Relaxed surfaces of Y3CoO6 (R-3)

Miller indices refer to the conventional cell with roughly a = 9.2 Å, c = 10.5 Å. A slab's termination, or an adsorbate's site, needn't be the most stable one. Unless it was free, the lattice is the bulk crystal's, which may come from another functional.

A (21-31) slab (8 Co, 48 O and 24 Y atoms), relaxed in r2SCAN with the first 32 atoms held:
80
Lattice="6.3871 0 0 -1.1378 13.892 0 0 0 26.907" pbc="T T F"
Y 2.625 10.569 11.413
Y 0.268 12.985 11.382
Co 2.435 6.669 11.567
Y 2.245 2.769 11.722
Y 4.602 0.353 11.752
Y 5.302 4.998 11.862
O 0.034 3.028 11.95
O 3.013 4.825 12.033
O 0.551 6.462 12.168
O 0.712 11.106 12.514
O 2.467 0.639 12.564
O 4.8 12.635 12.638
Co 5.249 10.781 13.027
O -0.688 8.927 13.416
O 2.782 7.031 13.491
O 3.399 10.456 13.541
O 4.698 1.208 13.886
O 2.236 2.845 14.022
O 5.215 4.643 14.104
Y -0.053 2.672 14.192
Y 3.004 4.901 14.333
Y 0.647 7.317 14.302
Co 2.814 1.001 14.488
Y 1.486 10.993 14.642
Y 3.843 8.577 14.673
Y 4.543 13.222 14.783
O -0.725 11.252 14.871
O 2.255 13.049 14.953
O 0.931 0.794 15.089
O 1.091 5.438 15.434
O 1.709 8.863 15.484
O 5.179 6.968 15.559
O 3.418 7.645 7.699
O 3.026 4.234 7.768
O 2.682 0.274 8.158
O 5.777 2.155 8.204
O 3.996 12.678 8.23
Y 0.42 0.175 8.362
Y 3.599 2.233 8.468
Y 1.038 4.52 8.526
Y 3.953 5.997 8.818
Y 1.879 8.515 8.827
Co 2.181 12.453 8.798
Y 4.952 10.699 8.945
O -0.265 8.829 9.018
O 2.692 10.549 9.108
O 0.239 12.148 9.217
O 1.51 2.802 9.618
O 5.547 4.444 9.67
O 1.908 6.188 9.657
Co 6.041 2.55 10.093
O 0.085 0.702 10.461
O 4.181 2.22 10.573
O 2.399 12.697 10.647
O 4.288 6.874 10.911
O 1.889 8.497 11.069
O 4.836 10.341 11.126
Y -0.443 8.342 11.227
Co 5.604 5.116 15.947
O 6.056 3.281 16.295
O 3.189 1.385 16.361
O 3.774 4.81 16.43
O 3.915 9.381 16.804
O 1.478 11.047 16.93
O 4.382 12.772 16.98
Y 2.194 13.142 17.204
Y 1.064 1.801 17.279
Co 2.002 9.098 17.267
Y -0.78 10.766 17.304
Y 4.254 2.883 17.573
Y 1.751 5.397 17.556
Y 4.891 7.447 17.686
O -0.424 5.537 17.792
O 0.2 8.815 17.801
O 2.622 7.397 17.856
O 0.363 13.737 18.197
O 5.524 1.231 18.307
O 2.225 3.376 18.261
Co 5.048 13.315 18.583
O 5.043 11.718 19.198

A (21-34) slab (12 Co, 72 O and 36 Y atoms), relaxed in r2SCAN:
120
Lattice="6.3871 0 0 0.7586 20.5403 0 0 0 25.9325" pbc="T T F"
O 4.118 10.393 7.817
O 5.511 12.638 7.842
O 1.383 20.373 7.88
O 2.189 2.45 7.989
Y 4.277 2.956 8.01
O 5.699 4.68 8.015
O 2.251 7.059 8.012
O 6.124 16.91 7.972
Y 6.561 6.617 8.127
Y 3.335 12.547 8.084
O 3.45 14.697 8.14
Co 5.888 10.853 8.195
Co 2.368 0.443 8.328
O 6.418 8.9 8.341
Y 2.317 9.274 8.267
Y 5.699 14.833 8.34
O 1.406 11.304 8.387
Y 1.475 18.214 8.366
O 3.517 19.163 8.449
O 4.207 0.915 8.497
Y 4.676 17.73 9.502
Y 5.937 0.473 9.647
O 3.66 4.264 9.707
O 0.971 14.363 9.745
O 5.16 6.669 9.82
O 2.546 16.857 9.787
O 1.769 0.86 10.024
Y 1.709 3.125 9.992
Co 5.485 4.769 9.956
Y 2.988 6.401 9.977
O 5.608 10.983 10.013
Co 2.862 14.96 9.996
O 5.855 2.86 10.06
O 6.576 18.857 10.101
O 0.967 5.355 10.155
O 3.013 8.709 10.203
O 3.195 12.963 10.213
O 4.744 15.482 10.25
Y 5.304 8.833 10.367
Y 1.047 12.227 10.441
O 4.233 18.652 11.56
O 4.891 0.497 11.703
Y 4.235 11.708 11.712
Y 6.354 15.118 11.706
O 0.564 8.363 11.773
Y 2.679 0.213 11.891
O 5.209 4.896 11.896
O 2.091 10.862 11.877
O 2.249 15.238 11.899
O 2.603 2.582 12.014
Y 2.304 17.515 11.962
Co 6.059 19.128 11.963
Co 2.446 8.94 12.066
O 6.093 12.927 12.106
Y 4.871 2.697 12.161
O 2.778 6.945 12.183
Y 0.628 6.158 12.349
O 4.34 9.49 12.336
O 6.472 17.283 12.301
O 1.531 19.614 12.338
O 0.151 2.279 13.597
Y 3.863 5.611 13.584
O 3.719 12.696 13.595
O 5.164 15.027 13.632
O 1.713 4.824 13.75
Y 6.007 9.072 13.772
O 5.543 19.383 13.826
Co 2.045 2.829 13.866
O 1.888 9.188 13.919
O 5.669 6.874 14.037
Y 1.811 11.557 14.041
Co 5.577 13.182 13.969
Y 2.946 14.795 13.97
O 3 17.071 14.034
O 2.4 0.907 14.055
Y 0.256 0.061 14.221
O 3.926 3.406 14.16
O 5.986 11.272 14.23
Y 5.282 17.191 14.227
O 1.016 13.658 14.373
Y 4.203 20.082 15.491
Y 5.573 2.937 15.566
O 1.478 3.061 15.729
O 6.893 16.828 15.683
O 2.055 19.347 15.72
O 3.524 6.415 15.777
O 5.06 13.453 15.831
O 5.27 0.787 15.92
Y 2.781 8.645 15.941
O 5.023 8.909 15.873
O 2.722 10.91 15.909
Co 2.387 17.35 15.937
Y 1.503 5.368 15.955
Co 5.392 7 15.977
O 5.718 5.1 16.112
O 2.703 15.453 16.146
O 0.831 7.505 16.226
O 4.279 17.946 16.187
Y 4.941 11.296 16.286
Y 0.573 14.58 16.431
O 6.671 10.855 17.435
O 3.084 0.466 17.545
O 1.732 13.147 17.483
O 4.46 2.87 17.592
Co 2.123 11.327 17.604
Y 3.774 14.096 17.566
Y 5.937 17.477 17.593
Co 4.99 0.916 17.737
Y 2.174 2.495 17.666
Y 4.317 5.153 17.805
O 1.8 17.613 17.793
Y 1.915 19.763 17.849
O 2.24 4.71 17.921
O 5.179 7.09 17.917
Y 6.601 8.814 17.923
O 2.302 9.32 17.944
O 5.512 15.4 17.961
O 0.373 1.377 18.115
O 3.866 11.937 18.052
O 6.126 19.672 18.091

A (0001) slab (12 Co, 72 O and 36 Y atoms), relaxed in r2SCAN with the first 42 atoms held:
120
Lattice="9.297 0 0 0 16.1029 0 0 0 25.685" pbc="T T F"
Co 4.649 2.684 11.112
Co 0 10.735 11.112
O 8.661 1.586 11.827
O 3.593 6.708 11.827
O 6.34 7.809 11.827
O 4.013 9.637 11.827
O 8.241 14.759 11.827
O 1.691 15.86 11.827
O 5.241 1.202 12.227
O 3.069 2.911 12.227
O 5.635 3.938 12.227
O 0.593 9.253 12.227
O 7.717 10.963 12.227
O 0.987 11.989 12.227
Y 0.837 3.209 12.529
Y 7.009 5.722 12.529
Y 1.451 7.172 12.529
Y 5.486 11.261 12.529
Y 2.361 13.773 12.529
Y 6.099 15.223 12.529
Co 0 0 12.843
Co 4.649 8.051 12.843
Y 3.198 0.88 13.156
Y 6.936 2.33 13.156
Y 3.811 4.842 13.156
Y 7.846 8.931 13.156
Y 2.288 10.381 13.156
Y 8.46 12.894 13.156
O 8.31 4.113 13.458
O 1.58 5.14 13.458
O 8.704 6.849 13.458
O 3.662 12.165 13.458
O 6.228 13.191 13.458
O 4.056 14.901 13.458
O 7.606 0.242 13.858
O 1.056 1.344 13.858
O 5.284 6.465 13.858
O 2.957 8.294 13.858
O 5.704 9.395 13.858
O 0.636 14.517 13.858
Co 0 5.368 14.573
Co 4.649 13.419 14.573
Co 0.015 0 7.855
O 8.26 3.969 8.479
O 1.711 5.14 8.477
O 8.623 6.903 8.518
O 3.613 12.061 8.497
O 6.355 13.231 8.49
O 3.972 15.052 8.456
O 7.687 0.227 8.562
O 1.018 1.285 8.581
O 0.617 14.593 8.592
O 5.328 6.391 8.837
O 5.73 9.473 8.835
O 2.838 8.289 8.856
Y 5.442 0.364 9.078
Y 2.257 3.208 9.108
Y 1.647 12.547 9.142
Y 6.259 4.536 9.17
Y 0.751 8.392 9.235
Y 6.877 11.201 9.189
Co 9.29 5.363 9.409
Co 4.653 13.424 9.403
Y 3.294 6.324 9.605
Y 6.816 7.755 9.612
Y 3.806 10.072 9.608
Y 8.415 2.181 9.694
Y 7.857 14.241 9.698
Y 2.333 15.788 9.698
O 3.669 1.446 9.918
O 6.204 2.374 9.938
O 4.081 4.094 9.926
O 1.526 10.531 9.944
O 8.297 9.559 9.963
O 8.764 12.25 9.952
O 0.645 3.693 10.429
O 2.925 13.72 10.434
O 5.748 14.828 10.423
O 7.656 5.556 10.477
O 1.023 6.623 10.486
O 5.266 11.923 10.48
O 4.031 4.18 15.205
O 8.274 9.48 15.199
O 1.641 10.547 15.208
O 3.549 1.275 15.262
O 6.372 2.383 15.251
O 8.652 12.41 15.256
O 0.533 3.853 15.734
O 7.771 5.571 15.741
O 1 6.543 15.722
O 3.093 13.728 15.747
O 5.216 12.009 15.759
O 5.628 14.657 15.767
Y 6.964 0.315 15.987
Y 1.44 1.862 15.987
Y 0.882 13.922 15.991
Y 5.491 6.031 16.077
Y 2.481 8.348 16.073
Y 6.003 9.778 16.08
Co 4.644 2.679 16.282
Co 0.007 10.74 16.276
Y 7.65 3.556 16.543
Y 2.42 4.902 16.497
Y 8.546 7.711 16.45
Y 3.038 11.566 16.515
Y 7.04 12.895 16.578
Y 3.855 15.739 16.607
O 6.459 7.814 16.829
O 3.969 9.712 16.848
O 3.567 6.63 16.851
O 8.68 1.509 17.093
O 8.279 14.818 17.104
O 1.61 15.876 17.123
O 5.325 1.051 17.229
O 2.942 2.872 17.195
O 5.684 4.042 17.188
O 0.674 9.2 17.167
O 7.586 10.963 17.208
O 1.037 12.134 17.206
Co 9.282 0 17.83

A (11-23) slab (8 Co, 48 O and 24 Y atoms), relaxed in r2SCAN with the first 32 atoms held:
80
Lattice="6.3871 0 0 0.3793 14.6123 0 0 0 26.1548" pbc="T T F"
O 3.161 5.661 11.046
O 5.558 3.592 11.06
Y 1.026 4.861 11.362
O 5.595 13.83 11.458
O 3.013 1.295 11.562
Y 5.302 1.472 11.729
O 4.158 11.48 11.694
Y 3.384 13.612 11.726
Co 6.008 12.006 11.999
Y 6.334 7.928 12.269
Y 2.245 10.4 12.272
O 1.471 12.532 12.304
O 2.236 8.105 12.436
O 6.421 10.182 12.539
Y 4.223 4.539 12.636
O 6.078 5.807 12.937
O 2.088 3.738 12.952
O 0.551 1.222 13.203
Co 2.435 1.83 13.387
O 4.318 2.438 13.571
O 5.558 12.465 13.837
O 3.161 14.534 13.822
Y 1.026 13.734 14.139
O 5.215 8.091 14.235
O 3.013 10.168 14.338
O 3.779 5.741 14.47
Y 3.004 7.872 14.502
Y 5.302 10.345 14.505
Co 5.629 6.266 14.775
Y 5.955 2.188 15.046
Y 1.866 4.661 15.049
O 1.091 6.792 15.08
O 1.168 12.68 7.817
O 6.01 9.284 8.398
O 3.402 11.538 8.491
Co 2.866 13.221 8.45
Y 1.291 10.646 8.649
O 4.216 14.395 8.689
O 5.495 5.031 8.754
O 3.399 7.095 8.81
O 4.094 2.824 9.009
Y 3.304 4.904 8.967
Y 5.63 7.227 8.982
Co 5.881 3.26 9.298
Y 6.287 13.786 9.262
Y 2.368 1.562 9.509
O 1.426 3.69 9.472
O 6.395 1.423 9.689
Y 4.569 10.241 9.815
O 2.116 13.961 9.882
O 6.366 11.611 10.147
O 2.436 9.473 10.191
O 0.913 6.934 10.451
Co 2.806 7.58 10.6
O 4.683 8.138 10.823
O 1.839 2.325 15.17
O 6.018 4.437 15.347
Y 4.243 13.39 15.384
O 5.664 0.094 15.656
O 2.101 12.676 15.761
O 0.581 10.144 15.976
Co 2.454 10.742 16.151
O 4.345 11.341 16.353
O 2.802 8.897 16.518
O 5.165 6.713 16.791
O 2.749 4.184 17.006
Y 2.614 1.961 17.122
O 4.923 2.338 17.122
Y 4.779 4.569 17.113
Y 0.735 7.996 17.109
O 3.916 14.559 17.328
Co 5.449 0.419 17.481
O 0.848 0.914 17.777
Y 6.082 11.099 17.762
Y 2.028 13.37 17.835
O 1.931 11.204 17.988
Y 3.86 8.04 18.097
O 6.235 13.303 18.051
O 2.049 7.095 18.482
O 5.702 9.114 18.478

A (21-31) slab (16 Co, 96 O and 48 Y atoms), relaxed in r2SCAN:
160
Lattice="12.7741 0 0 -1.1378 13.892 0 0 0 26.9814" pbc="T T F"
Co 11.239 13.54 7.939
O -0.733 12.042 8.104
O 9.566 13.317 8.146
O 3.096 13.575 8.117
O 9.03 9.765 8.212
O 2.737 10.072 8.235
O 6.082 12.041 8.275
O 8.627 5.869 8.591
O 4.73 4.478 8.738
O 5.394 7.819 8.696
O 11.734 7.783 8.74
O 11.116 4.601 8.789
O 2.375 6.017 8.762
Y 6.403 5.869 8.897
Y 0.121 5.954 8.9
Y 6.934 10.14 8.852
Y 9.56 7.791 8.973
Y 3.235 8.08 9.012
Y 0.725 10.455 8.976
Y 3.946 11.854 8.985
O 0.335 0.731 9.092
Y 7.472 13.592 9.097
Y 2.653 0.266 9.212
Co 9.281 4.239 9.34
Y 10.061 11.33 9.286
Y 5.668 2.533 9.45
Y 11.948 2.719 9.448
Co 2.952 4.283 9.353
O 6.812 0.727 9.586
O 3.404 2.347 9.62
O 9.789 2.356 9.55
O 1.01 3.973 9.741
O 7.378 3.931 9.775
O 7.523 8.359 10.119
O 1.138 8.56 10.069
O 1.608 12.019 10.099
O 5.154 9.984 10.161
O 11.612 10.036 10.196
O 8.032 11.664 10.151
Co 5.674 8.166 10.602
Co 12.078 8.221 10.589
O 6.096 6.31 11.011
O -0.215 6.389 11.01
O 3.804 7.879 11.129
O 10.209 7.853 11.085
O 9.58 4.417 11.17
O 3.21 4.468 11.18
O 3.897 12.54 11.289
O 10.295 12.472 11.317
O 8.931 0.111 11.368
O 2.543 0.292 11.478
Y 0.242 0.067 11.612
O 11.937 2.097 11.571
Y 6.624 0.125 11.685
O 5.583 2.194 11.672
Y 9.662 2.157 11.795
Y 3.359 2.292 11.895
Y 7.433 4.735 11.926
Y 1.063 4.779 11.905
Co 8.399 12.244 11.971
Co 2.015 12.339 11.95
Y 1.859 8.413 12.203
Y 8.27 8.41 12.197
Y 4.859 10.648 12.218
Y 4.274 6.05 12.321
Y 10.668 6.033 12.291
Y 11.317 10.625 12.326
O 6.042 8.659 12.433
O -0.326 8.683 12.469
O 2.58 10.497 12.466
O 9.045 10.454 12.495
O 0.128 12.15 12.555
O 6.501 12.106 12.599
O 1.467 2.853 12.972
O 7.875 2.849 13.054
O 12.01 4.419 13.144
O 2.123 6.288 13.096
O 8.526 6.279 13.084
O 5.635 4.469 13.27
Co 12.381 2.537 13.439
Co 6.022 2.577 13.543
O -0.007 0.645 13.712
O 6.393 0.694 13.838
O 10.528 2.264 13.928
O 2.367 12.717 13.885
O 8.739 12.726 13.897
O 4.162 2.261 14.01
O 4.362 6.856 14.427
O 10.764 6.899 14.383
O 1.911 8.508 14.515
O 8.22 8.552 14.487
O 4.817 10.322 14.512
O 11.222 10.347 14.548
Y 5.948 8.381 14.656
Y 0.217 12.956 14.66
Y 6.597 12.972 14.69
Y -0.368 8.358 14.764
Y 2.632 10.592 14.779
Y 8.995 10.596 14.784
Co 2.475 6.667 15.031
Co 8.866 6.761 15.01
Y 4.566 0.335 15.077
Y 10.969 0.379 15.055
Y 2.269 2.821 15.087
Y 8.741 2.957 15.186
O 0.046 2.919 15.309
Y 11.779 4.988 15.296
O 6.465 3.016 15.411
Y 5.387 5.047 15.37
O 3.086 4.821 15.504
O 9.471 5.003 15.614
O 0.594 6.465 15.692
O 6.97 6.534 15.664
O 2.419 0.645 15.801
O 8.823 0.697 15.812
O 0.687 11.126 15.853
O 7.056 11.152 15.896
O 4.706 12.616 15.972
O 11.169 12.696 15.971
Co 5.187 10.785 16.392
Co 11.591 10.839 16.379
O 9.232 7.341 16.83
O -0.663 9.022 16.82
O 5.653 8.97 16.786
O 2.883 6.986 16.882
O 3.352 10.446 16.912
O 9.742 10.646 16.862
O 4.619 1.14 17.241
O 11.024 1.183 17.207
O 2.225 2.766 17.361
O 8.614 2.758 17.431
O 11.591 4.387 17.396
Y 6.454 2.394 17.534
Y -0.039 2.581 17.531
Co 2.677 0.83 17.628
Co 9.122 0.874 17.641
Y 7.204 7.676 17.695
Y 2.976 4.847 17.77
O 5.293 4.382 17.889
Y 9.793 5.414 17.884
Y 0.545 7.151 17.996
Y 3.765 8.55 18.006
Y 1.256 10.926 17.97
Y 7.705 11.215 18.009
Y 10.331 8.865 18.129
Y 4.369 13.052 18.081
Y 10.862 13.136 18.084
O 7.287 0.512 18.193
O 0.898 0.636 18.243
O 5.531 11.222 18.241
O 2.116 12.989 18.219
O -0.904 11.187 18.285
O 8.638 13.137 18.39
O 11.183 6.964 18.707
O 1.753 8.934 18.746
O 7.698 5.689 18.835
O 8.235 9.24 18.77
O 1.395 5.43 18.864
O 5.224 6.964 18.877
Co 6.026 5.465 19.043
